Relaxed structures from a DFT study of an O vacancy near the interface of SiO2 on the polar faces of GaN

They can include metastable forms and reference structures, such as a clean host or a free molecule. Learned potentials proposed many of the starting structures, and made any amorphous part.

A periodic cell (Ga79H6N75O72Si33), relaxed in r2SCAN:
265
Lattice="11.4786 0 0 -0.4415 11.4701 0 0.483 -0.349 25.1699" pbc="T T T"
N 2.288 8.847 0.429
N 8.445 7.197 0.507
N 4.573 11.108 0.61
N 9.361 4.179 0.7
N 6.23 4.874 0.745
N 3.2 5.729 0.716
N 0.099 6.481 0.711
N 5.394 8.001 0.688
N 1.87 0.461 0.829
N 0.984 3.466 0.847
N 10.691 9.562 0.82
N 7.7 10.345 0.842
N 10.292 1.185 0.905
N 7.174 1.918 0.9
N 4.084 2.717 0.964
Ga 4.052 9.339 1.22
Ga 7.994 5.428 1.268
Ga 1.86 7.062 1.264
Ga 10.234 7.734 1.254
Ga 7.18 8.539 1.326
Ga 1.01 10.09 1.31
Ga 6.739 0.107 1.393
Ga 3.693 0.878 1.355
Ga 8.954 2.428 1.438
Ga 2.736 3.992 1.438
Ga 11.1 4.739 1.363
Ga 4.975 6.194 1.372
Ga 0.543 1.698 1.496
Ga 5.854 3.179 1.524
Ga 9.433 10.885 1.494
N 1.864 7.044 3.248
N 10.219 7.773 3.241
N 4.055 9.311 3.219
N 3.639 0.885 3.332
N 11.113 4.719 3.321
N 8.026 5.488 3.257
N 4.95 6.248 3.311
N 7.156 8.53 3.28
N 0.987 10.069 3.276
N 6.717 0.115 3.352
N 0.549 1.671 3.417
N 8.919 2.431 3.389
N 5.832 3.183 3.439
N 2.729 3.971 3.37
N 9.383 10.84 3.417
Ga 3.178 5.764 3.949
Ga 0.084 6.519 3.906
Ga 8.475 7.254 3.933
Ga 5.375 8.042 3.919
Ga 2.309 8.813 3.933
Ga 10.708 9.537 3.949
Ga 1.872 0.372 3.975
Ga 10.255 1.164 4.027
Ga 7.159 1.897 4.015
Ga 4.045 2.673 4.005
Ga 0.963 3.465 4.002
Ga 9.341 4.231 3.968
Ga 6.279 4.991 3.978
Ga 7.602 10.309 3.975
Ga 4.504 11.074 3.96
N 1.841 0.375 5.931
N 0.95 3.447 5.934
N 9.328 4.228 5.92
N 6.257 4.995 5.923
N 3.179 5.752 5.895
N 0.08 6.517 5.878
N 8.466 7.266 5.895
N 5.373 8.04 5.89
N 2.298 8.825 5.898
N 10.702 9.551 5.904
N 7.59 10.314 5.933
N 4.49 11.084 5.924
N 10.242 1.15 5.971
N 7.136 1.911 5.953
N 4.029 2.683 5.955
Ga 11.106 4.723 6.533
Ga 1.86 7.03 6.506
Ga 10.226 7.787 6.543
Ga 6.7 0.123 6.558
Ga 3.595 0.886 6.569
Ga 0.537 1.662 6.595
Ga 8.908 2.432 6.559
Ga 5.809 3.21 6.552
Ga 2.7 3.984 6.565
Ga 8.008 5.497 6.582
Ga 4.933 6.26 6.572
Ga 7.138 8.528 6.554
Ga 4.061 9.303 6.57
Ga 0.963 10.078 6.594
Ga 9.373 10.814 6.558
N 1.878 7.037 8.433
N 6.691 0.134 8.512
N 3.568 0.892 8.524
N 8.895 2.424 8.495
N 5.786 3.221 8.497
N 2.659 3.995 8.504
N 11.096 4.71 8.471
N 7.978 5.495 8.541
N 4.929 6.255 8.538
N 10.21 7.798 8.504
N 7.133 8.524 8.514
N 4.065 9.305 8.547
N 9.376 10.794 8.512
N 0.527 1.655 8.551
N 0.947 10.092 8.581
Ga 0.107 6.513 9
Ga 10.221 1.131 9.122
Ga 7.114 1.947 9.107
Ga 3.992 2.718 9.072
Ga 9.328 4.218 9.113
Ga 2.269 8.788 9.142
Ga 7.595 10.316 9.109
Ga 4.473 11.123 9.121
Ga 0.914 3.44 9.218
Ga 6.215 4.973 9.237
Ga 3.153 5.756 9.185
Ga 8.459 7.265 9.19
Ga 5.395 8.012 9.195
Ga 10.684 9.541 9.243
Ga 1.823 0.407 9.286
N 0.167 6.532 10.862
N 10.165 1.085 11.028
N 7.073 1.969 11.046
N 3.931 2.752 10.959
N 9.309 4.22 11.038
N 7.593 10.317 11.029
N 3.162 5.757 11.115
N 2.298 8.796 11.088
N 4.456 11.143 11.125
N 0.835 3.425 11.208
N 8.456 7.253 11.167
N 5.405 8.034 11.222
N 1.836 0.43 11.318
N 6.172 4.947 11.252
N 10.71 9.5 11.367
Ga 4.05 9.328 11.486
Ga 6.719 0.169 11.603
Ga 8.863 2.435 11.622
Ga 11.06 4.837 11.589
Ga 3.652 1.042 11.732
Ga 5.665 3.114 11.727
Ga 10.293 7.583 11.698
Ga 9.314 10.811 11.728
Ga 2.639 3.983 11.799
Ga 7.974 5.434 11.78
Ga 1.829 6.998 11.787
Ga 7.192 8.582 11.827
Ga 4.859 6.246 11.947
Ga 1.076 10.061 11.942
Ga 0.341 1.615 12.026
O 10.607 6.047 13.051
O 4.89 2.095 13.226
H 2.674 3.915 13.326
H 1.616 7 13.3
O 6.822 0.063 13.377
O 9.051 2.313 13.424
O 8.171 5.334 13.575
O 7.489 9.05 13.585
O 1.726 9.981 13.654
O 4.837 6.388 13.773
O 8.965 11.206 13.876
Si 10.171 1.299 13.97
Si 7.331 10.541 14.182
Si 9.591 5.62 14.256
Si 5.008 2.476 14.82
O 6.103 3.693 14.895
O 3.166 8.063 14.889
Si 2.576 9.562 14.955
O 3.9 10.525 14.992
O 10.161 4.353 15.06
Si 3.973 6.68 15.106
O 9.624 6.913 15.241
O 2.862 5.499 15.305
O 3.557 2.933 15.372
O 10.578 1.744 15.476
O 6.566 10.544 15.629
O 5.519 1.265 15.749
O 1.015 3.53 15.69
Si 2.529 4.048 15.933
Si 10.927 3.27 15.974
Si 5.061 11.129 15.959
O 7.434 5.876 16.062
Si 6.833 4.347 16.188
O 1.68 9.692 16.292
O 4.845 6.82 16.509
Si 8.58 6.991 16.46
O 7.951 3.324 16.745
O 8.269 8.568 16.73
O 10.606 9.871 16.85
O 5.676 4.486 17.323
O 10.409 3.387 17.518
O 2.646 4.179 17.515
Si 0.616 9.606 17.489
Si 9.147 9.673 17.549
O 4.611 10.775 17.476
O 8.267 11.02 17.75
Si 5.333 5.992 17.843
O 9.199 6.491 17.871
Si 8.875 3.249 18.086
O 0.649 8.153 18.239
O 1.003 10.78 18.55
O 6.668 6.496 18.669
O 8.668 1.872 18.884
Si 2.834 4.906 18.923
O 4.119 5.901 18.898
Si 5.054 -0.194 19.024
Si 8.152 0.357 19.065
O 8.4 4.414 19.119
Si 8.194 6.023 19.064
O 9.541 9.234 19.061
O 4.106 1.118 19.218
O 6.568 0.303 19.271
O 1.542 5.815 19.274
Si 1.06 7.328 19.587
O 3.092 3.67 19.91
O 4.157 10.02 19.977
Si 1.327 -0.098 20.06
O 1.751 1.459 20.188
Si 3.257 2.099 20.216
O 2.302 8.124 20.238
Si 9.582 10.138 20.42
O 8.313 11.126 20.4
O 8.643 6.695 20.453
O 11.279 7.168 20.621
O 10.853 11.12 20.553
Si 2.98 9.415 20.942
O 1.871 10.585 21.062
Si 9.832 7.391 21.308
O 9.586 8.978 21.528
O 4.052 2.165 21.614
O 5.347 -0.003 22.349
O 3.289 8.929 22.471
Si 4.854 1.451 22.798
O 9.688 6.748 22.819
O 5.747 8.938 23.412
O 4.908 4.436 23.515
O 11.059 4.576 23.544
O 1.143 7.633 23.48
O 6.066 2.211 23.573
O 9.765 2.219 23.613
O 8.36 4.412 23.628
O 2.319 5.026 23.553
O 6.978 6.547 23.647
O 1.103 1.176 23.715
O 7.78 -0.262 23.804
O 4.28 6.885 23.792
O 8.33 8.62 23.82
Si 2.302 8.695 23.762
O 1.647 10.191 23.849
O 9.903 10.643 23.828
Ga 5.596 10.673 23.801
O 3.681 1.049 23.918
Ga 0.758 5.89 23.922
Si 8.536 7.033 23.93
Si 9.784 3.758 24.046
Ga 6.6 3.985 23.966
Ga 10.841 0.885 24.102
Si 3.768 5.362 24.089
Si 5.736 7.536 24.087
Si 2.304 0.274 24.235
Si 8.437 10.154 24.241
H 7.625 1.535 25.043
H 1.477 3.066 24.992
H 11.116 9.336 24.974
H 4.637 2.391 25.119

A periodic cell (Ga79H6N75O72Si33, charge +2), relaxed in r2SCAN:
265
Lattice="11.4786 0 0 -0.4415 11.4701 0 0.483 -0.349 25.1699" pbc="T T T"
N 2.293 8.857 0.445
N 8.45 7.205 0.523
N 4.583 11.121 0.614
N 9.368 4.188 0.726
N 3.208 5.743 0.728
N 0.106 6.491 0.727
N 5.401 8.017 0.697
N 6.236 4.889 0.758
N 10.697 9.573 0.846
N 1.876 0.472 0.858
N 10.303 1.194 0.932
N 7.188 1.933 0.919
N 0.994 3.475 0.869
N 7.713 10.358 0.866
N 4.096 2.731 0.978
Ga 4.061 9.354 1.213
Ga 3.707 0.89 1.345
Ga 8 5.439 1.269
Ga 1.868 7.074 1.262
Ga 10.24 7.742 1.254
Ga 7.188 8.551 1.325
Ga 1.019 10.099 1.313
Ga 6.746 0.118 1.383
Ga 2.749 4.006 1.438
Ga 11.11 4.751 1.364
Ga 4.984 6.21 1.371
Ga 0.552 1.709 1.513
Ga 8.967 2.437 1.45
Ga 5.866 3.195 1.528
Ga 9.443 10.897 1.511
N 4.073 9.326 3.228
N 3.659 0.899 3.343
N 11.13 4.734 3.338
N 8.042 5.504 3.272
N 4.969 6.263 3.32
N 1.879 7.057 3.259
N 10.234 7.786 3.258
N 7.173 8.542 3.291
N 1.004 10.081 3.292
N 6.735 0.128 3.36
N 8.938 2.442 3.424
N 2.748 3.986 3.381
N 0.563 1.685 3.454
N 5.851 3.199 3.451
N 9.402 10.857 3.453
Ga 3.198 5.783 3.94
Ga 0.104 6.535 3.901
Ga 8.49 7.269 3.937
Ga 5.393 8.057 3.913
Ga 2.33 8.825 3.927
Ga 10.731 9.544 3.944
Ga 1.898 0.38 3.963
Ga 10.271 1.178 4.04
Ga 7.168 1.907 4.008
Ga 4.065 2.688 3.995
Ga 0.984 3.49 3.997
Ga 9.358 4.254 3.961
Ga 6.297 5.007 3.977
Ga 7.612 10.319 3.966
Ga 4.524 11.086 3.953
N 1.877 0.383 5.943
N 9.351 4.255 5.932
N 6.286 5.01 5.936
N 3.208 5.775 5.897
N 0.106 6.533 5.892
N 8.489 7.283 5.916
N 5.401 8.057 5.898
N 2.324 8.84 5.905
N 10.733 9.561 5.92
N 7.611 10.326 5.944
N 4.524 11.097 5.933
N 7.152 1.922 5.964
N 4.057 2.701 5.959
N 0.979 3.475 5.951
N 10.267 1.168 6.057
Ga 0.61 1.69 6.542
Ga 8.895 2.485 6.52
Ga 2.743 4.012 6.546
Ga 11.126 4.75 6.53
Ga 1.889 7.048 6.501
Ga 10.252 7.796 6.542
Ga 9.386 10.787 6.52
Ga 6.728 0.133 6.563
Ga 3.638 0.903 6.55
Ga 5.832 3.229 6.551
Ga 8.029 5.519 6.592
Ga 4.962 6.279 6.561
Ga 7.158 8.542 6.56
Ga 4.088 9.315 6.562
Ga 0.996 10.082 6.589
N 1.909 7.055 8.438
N 6.736 0.143 8.532
N 3.611 0.914 8.513
N 8.906 2.453 8.521
N 5.83 3.23 8.509
N 2.706 4.02 8.496
N 11.111 4.732 8.485
N 4.969 6.273 8.535
N 10.241 7.827 8.514
N 7.171 8.555 8.533
N 4.096 9.319 8.547
N 0.58 1.679 8.604
N 8.019 5.503 8.569
N 0.981 10.101 8.596
N 9.41 10.813 8.558
Ga 10.252 1.167 8.692
Ga 0.14 6.543 8.997
Ga 7.128 1.946 9.137
Ga 4.033 2.736 9.062
Ga 4.507 11.132 9.108
Ga 0.969 3.513 9.165
Ga 9.359 4.236 9.154
Ga 6.242 4.989 9.235
Ga 3.197 5.785 9.174
Ga 8.491 7.286 9.185
Ga 5.426 8.029 9.189
Ga 2.314 8.797 9.15
Ga 7.621 10.332 9.154
Ga 1.904 0.391 9.251
Ga 10.727 9.549 9.262
N 3.97 2.771 10.95
N 0.204 6.551 10.861
N 7.114 1.952 11.082
N 9.348 4.198 11.104
N 3.204 5.784 11.105
N 2.342 8.816 11.108
N 7.682 10.362 11.092
N 4.484 11.16 11.086
N 0.884 3.488 11.174
N 8.493 7.278 11.157
N 5.442 8.053 11.21
N 1.907 0.432 11.328
N 6.199 4.959 11.252
N 10.747 9.514 11.378
Ga 4.101 9.351 11.496
Ga 11.091 4.886 11.611
Ga 6.732 0.157 11.657
Ga 0.555 1.71 11.73
Ga 5.693 3.136 11.743
Ga 10.325 7.59 11.708
Ga 3.753 1.069 11.772
Ga 2.728 4.03 11.792
Ga 7.982 5.487 11.77
Ga 1.871 7.013 11.799
Ga 7.212 8.575 11.843
Ga 8.756 2.558 11.869
Ga 9.364 10.736 11.898
Ga 4.893 6.273 11.961
Ga 1.103 10.04 11.966
N 10.305 1.118 12.262
O 10.606 6.104 13.041
O 4.886 2.038 13.201
H 2.679 3.893 13.31
H 1.632 6.962 13.304
O 6.106 11.205 13.373
O 8.418 2.251 13.649
O 8.167 5.359 13.552
O 7.414 8.874 13.637
O 1.522 9.899 13.712
O 4.823 6.388 13.772
Si 9.584 1.209 13.974
O 8.631 11.105 14.117
Si 9.591 5.621 14.235
Si 7.088 10.322 14.275
Si 4.984 2.434 14.813
O 6.045 3.677 14.835
O 10.176 4.257 14.845
O 3.153 8.061 14.866
Si 2.456 9.517 14.976
O 3.688 10.589 14.974
O 10.613 1.697 15.103
Si 3.947 6.668 15.108
O 3.528 2.889 15.336
O 2.846 5.465 15.276
O 9.652 6.841 15.283
O 1.012 3.457 15.57
O 5.502 1.214 15.722
O 6.301 10.344 15.689
Si 10.923 3.18 15.787
Si 2.504 4.012 15.905
O 7.412 5.84 16.024
Si 4.863 11.091 15.982
Si 6.79 4.321 16.134
O 1.611 9.594 16.332
O 4.813 6.788 16.509
Si 8.546 6.955 16.451
O 7.91 3.275 16.639
O 8.223 8.536 16.651
O 10.553 9.84 16.838
O 10.366 3.225 17.311
O 5.633 4.438 17.267
O 2.556 4.132 17.486
Si 0.541 9.575 17.524
Si 9.083 9.633 17.505
O 4.369 10.781 17.482
O 8.189 10.975 17.663
Si 5.292 5.93 17.835
O 9.159 6.493 17.868
Si 8.85 3.17 17.967
O 0.571 8.14 18.293
O 0.928 10.778 18.55
O 6.637 6.399 18.662
O 8.616 1.812 18.781
Si 2.757 4.858 18.904
O 4.068 5.821 18.87
Si 4.948 -0.207 19.033
Si 8.072 0.308 18.984
O 8.436 4.347 19.006
Si 8.176 5.951 19.045
O 9.443 9.19 19.021
O 6.485 0.263 19.159
O 1.479 5.786 19.244
O 4.034 1.112 19.275
Si 1.017 7.293 19.611
O 2.979 3.632 19.905
O 4.092 10.006 19.997
Si 1.241 -0.142 20.079
O 1.674 1.407 20.258
Si 3.168 2.077 20.267
O 2.286 8.054 20.256
O 8.217 11.086 20.329
Si 9.482 10.091 20.382
O 8.626 6.579 20.453
O 10.758 11.064 20.541
O 11.247 7.143 20.656
Si 2.921 9.373 20.947
O 1.771 10.501 21.063
Si 9.78 7.345 21.302
O 9.466 8.927 21.487
O 3.977 2.184 21.66
O 5.349 0.031 22.334
O 3.265 8.929 22.482
Si 4.835 1.471 22.808
O 9.666 6.738 22.829
O 5.742 8.955 23.416
O 4.912 4.457 23.522
O 1.122 7.647 23.513
O 6.049 2.228 23.587
O 11.063 4.574 23.569
O 2.319 5.037 23.572
O 1.111 1.195 23.748
O 9.755 2.218 23.652
O 8.362 4.421 23.657
O 6.972 6.555 23.662
O 7.788 -0.25 23.829
O 4.274 6.905 23.81
Si 2.29 8.702 23.775
O 9.915 10.644 23.849
Ga 5.602 10.694 23.776
Ga 0.755 5.898 23.924
Si 8.529 7.037 23.942
O 8.326 8.626 23.851
O 1.638 10.199 23.881
O 3.696 1.034 23.953
Ga 6.6 3.998 23.966
Ga 10.848 0.889 24.113
Si 9.785 3.761 24.064
Si 3.769 5.378 24.094
Si 5.734 7.552 24.089
Si 2.306 0.281 24.258
Si 8.445 10.161 24.257
H 1.484 3.067 25.014
H 11.117 9.352 24.999
H 7.648 1.556 25.061
H 4.661 2.409 25.131

A periodic cell (Ga79H6N75O72Si33, charge +2), relaxed in r2SCAN:
265
Lattice="11.4786 0 0 -0.4415 11.4701 0 0.483 -0.349 25.1699" pbc="T T T"
N 2.283 8.886 0.448
N 8.445 7.235 0.531
N 4.583 11.152 0.61
N 9.367 4.215 0.718
N 3.208 5.771 0.728
N 0.101 6.514 0.734
N 5.399 8.052 0.695
N 6.235 4.917 0.756
N 10.693 9.601 0.843
N 1.87 0.494 0.865
N 10.301 1.221 0.921
N 7.185 1.962 0.91
N 0.994 3.505 0.867
N 7.71 10.391 0.855
N 4.096 2.763 0.98
Ga 4.058 9.387 1.214
Ga 3.704 0.921 1.347
Ga 8 5.465 1.276
Ga 1.865 7.1 1.267
Ga 10.239 7.773 1.262
Ga 7.186 8.587 1.332
Ga 1.012 10.126 1.332
Ga 6.746 0.15 1.39
Ga 8.966 2.465 1.447
Ga 2.747 4.035 1.445
Ga 11.106 4.774 1.376
Ga 4.986 6.241 1.371
Ga 0.548 1.741 1.512
Ga 5.869 3.224 1.532
Ga 9.44 10.927 1.509
N 4.078 9.362 3.223
N 3.662 0.934 3.342
N 11.133 4.766 3.344
N 8.05 5.535 3.273
N 4.978 6.299 3.318
N 1.885 7.092 3.257
N 10.24 7.823 3.261
N 7.181 8.582 3.293
N 1.005 10.117 3.303
N 6.744 0.165 3.362
N 0.567 1.723 3.441
N 8.945 2.478 3.408
N 2.751 4.021 3.385
N 9.406 10.893 3.441
N 5.862 3.234 3.452
Ga 3.206 5.819 3.939
Ga 0.109 6.569 3.901
Ga 8.496 7.302 3.936
Ga 5.401 8.094 3.911
Ga 2.337 8.861 3.924
Ga 1.896 0.425 3.971
Ga 10.277 1.215 4.041
Ga 7.186 1.947 4.017
Ga 4.075 2.724 3.994
Ga 0.986 3.517 4.01
Ga 9.361 4.28 3.976
Ga 6.306 5.043 3.981
Ga 10.727 9.587 3.958
Ga 7.627 10.36 3.979
Ga 4.53 11.123 3.95
N 1.876 0.438 5.947
N 9.36 4.282 5.944
N 6.301 5.053 5.939
N 3.225 5.819 5.893
N 0.118 6.576 5.886
N 8.499 7.319 5.91
N 5.417 8.099 5.892
N 2.342 8.88 5.897
N 10.732 9.614 5.932
N 4.534 11.138 5.926
N 10.279 1.212 6.01
N 7.182 1.97 5.968
N 4.079 2.744 5.953
N 0.987 3.505 5.961
N 7.635 10.373 5.956
Ga 6.741 0.183 6.55
Ga 3.645 0.948 6.534
Ga 5.857 3.268 6.548
Ga 2.756 4.05 6.529
Ga 11.135 4.791 6.524
Ga 1.901 7.089 6.493
Ga 10.259 7.839 6.53
Ga 0.576 1.721 6.593
Ga 8.941 2.495 6.574
Ga 8.049 5.556 6.598
Ga 4.98 6.325 6.561
Ga 7.177 8.585 6.551
Ga 4.106 9.356 6.558
Ga 1.012 10.127 6.563
Ga 9.408 10.88 6.572
N 1.929 7.1 8.429
N 6.744 0.202 8.513
N 3.632 0.965 8.495
N 8.939 2.49 8.543
N 5.854 3.281 8.509
N 2.738 4.076 8.474
N 11.127 4.789 8.479
N 4.997 6.33 8.538
N 10.253 7.859 8.501
N 7.189 8.594 8.525
N 4.126 9.359 8.546
N 0.58 1.726 8.623
N 8.04 5.56 8.581
N 1.016 10.139 8.563
N 9.425 10.886 8.584
Ga 4.055 2.787 9.042
Ga 0.161 6.591 8.99
Ga 10.253 1.231 9.131
Ga 7.156 1.997 9.136
Ga 0.999 3.575 9.12
Ga 2.342 8.84 9.136
Ga 7.614 10.379 9.108
Ga 4.525 11.182 9.088
Ga 1.925 0.432 9.198
Ga 9.375 4.279 9.155
Ga 6.266 5.039 9.231
Ga 3.224 5.836 9.157
Ga 8.506 7.343 9.204
Ga 5.46 8.079 9.206
Ga 10.757 9.586 9.183
N 3.991 2.824 10.93
N 0.23 6.619 10.86
N 7.134 2 11.096
N 0.943 3.588 11.14
N 9.372 4.258 11.115
N 3.246 5.845 11.084
N 2.374 8.863 11.095
N 7.645 10.411 11.058
N 4.497 11.212 11.055
N 10.258 1.219 11.226
N 8.508 7.355 11.198
N 1.935 0.465 11.317
N 6.227 5.012 11.256
N 5.497 8.119 11.265
N 10.781 9.563 11.293
Ga 0.576 1.777 11.471
Ga 4.132 9.407 11.475
Ga 9.412 10.849 11.491
Ga 11.116 4.947 11.588
Ga 6.731 0.209 11.66
Ga 3.758 1.112 11.73
Ga 5.721 3.18 11.699
Ga 10.351 7.662 11.689
Ga 8.863 2.521 11.794
Ga 2.763 4.094 11.772
Ga 8.017 5.529 11.766
Ga 1.909 7.062 11.785
Ga 4.923 6.329 11.949
Ga 7.268 8.69 11.935
Ga 1.111 10.077 11.93
O 10.666 6.158 13.054
O 4.849 2.022 13.167
H 2.734 3.978 13.294
H 1.728 6.952 13.295
O 6 11.257 13.37
O 8.492 2.399 13.595
O 8.207 5.443 13.558
O 7.646 9.239 13.682
O 1.389 9.713 13.68
O 4.812 6.403 13.775
Si 9.632 5.715 14.231
Si 6.92 10.489 14.431
Si 4.941 2.363 14.766
O 6.091 3.549 14.792
O 8.436 0.155 15.027
Si 8.826 1.704 14.97
O 10.197 4.402 14.977
O 3.191 8.084 14.995
Si 2.305 9.452 14.98
O 3.381 10.682 15.019
Si 3.952 6.653 15.119
O 3.533 2.899 15.309
O 2.82 5.476 15.294
O 9.649 6.937 15.284
O 10.37 1.86 15.401
O 1.021 3.448 15.578
O 5.431 1.147 15.707
O 5.915 10.129 15.653
Si 10.946 3.316 15.893
Si 2.517 4.009 15.894
O 7.594 5.595 16.05
Si 4.616 11.046 16.004
Si 6.874 4.146 16.066
O 1.411 9.477 16.306
O 8.064 2.889 16.365
O 4.887 6.593 16.489
Si 8.58 6.867 16.479
O 8.07 8.385 16.72
O 10.38 9.778 16.872
O 5.809 4.248 17.275
O 10.412 3.383 17.443
O 2.595 4.054 17.478
Si 0.39 9.54 17.531
Si 8.916 9.524 17.529
O 4.183 10.807 17.529
O 7.956 10.816 17.695
Si 5.356 5.752 17.816
Si 8.908 3.031 17.949
O 9.22 6.4 17.885
O 0.461 8.142 18.359
O 0.798 10.78 18.509
O 6.668 6.316 18.627
O 8.65 1.664 18.708
O 8.266 4.215 18.815
Si 2.744 4.795 18.895
O 4.145 5.625 18.863
Si 7.953 0.209 19.005
Si 8.189 5.845 19.015
O 9.291 9.089 19.037
Si 4.832 -0.186 19.069
O 1.499 5.792 19.143
O 6.372 0.318 19.166
O 3.918 1.126 19.314
Si 0.996 7.258 19.614
O 2.803 3.596 19.945
O 4.02 10.02 20.03
Si 1.124 -0.201 20.065
O 2.289 7.99 20.244
O 1.563 1.339 20.312
Si 3.039 2.052 20.327
O 8.094 10.993 20.349
O 8.672 6.372 20.449
Si 9.372 9.999 20.387
O 10.633 10.995 20.504
O 11.252 7.047 20.681
Si 2.857 9.336 20.951
O 1.638 10.394 21.018
Si 9.771 7.237 21.306
O 9.409 8.813 21.463
O 3.886 2.183 21.692
O 5.33 0.059 22.327
O 3.226 8.931 22.481
Si 4.804 1.49 22.815
O 9.642 6.703 22.848
O 5.731 8.983 23.404
O 4.908 4.493 23.512
O 1.094 7.669 23.526
O 9.76 2.24 23.635
O 6.025 2.258 23.567
O 8.351 4.421 23.646
O 11.063 4.588 23.558
O 2.316 5.07 23.568
O 1.112 1.217 23.741
O 6.965 6.584 23.666
O 7.784 -0.231 23.804
O 4.269 6.936 23.813
O 8.336 8.65 23.843
Si 2.265 8.721 23.793
Ga 5.595 10.724 23.774
O 9.908 10.67 23.821
Ga 0.748 5.914 23.939
O 1.626 10.224 23.876
O 3.696 1.039 23.977
Ga 6.589 4.021 23.972
Si 8.519 7.062 23.959
Ga 10.848 0.912 24.111
Si 9.781 3.78 24.06
Si 3.766 5.408 24.097
Si 5.728 7.585 24.091
Si 8.442 10.188 24.25
Si 2.296 0.3 24.273
H 1.482 3.104 25.012
H 11.121 9.375 24.996
H 7.646 1.582 25.053
H 4.66 2.442 25.134
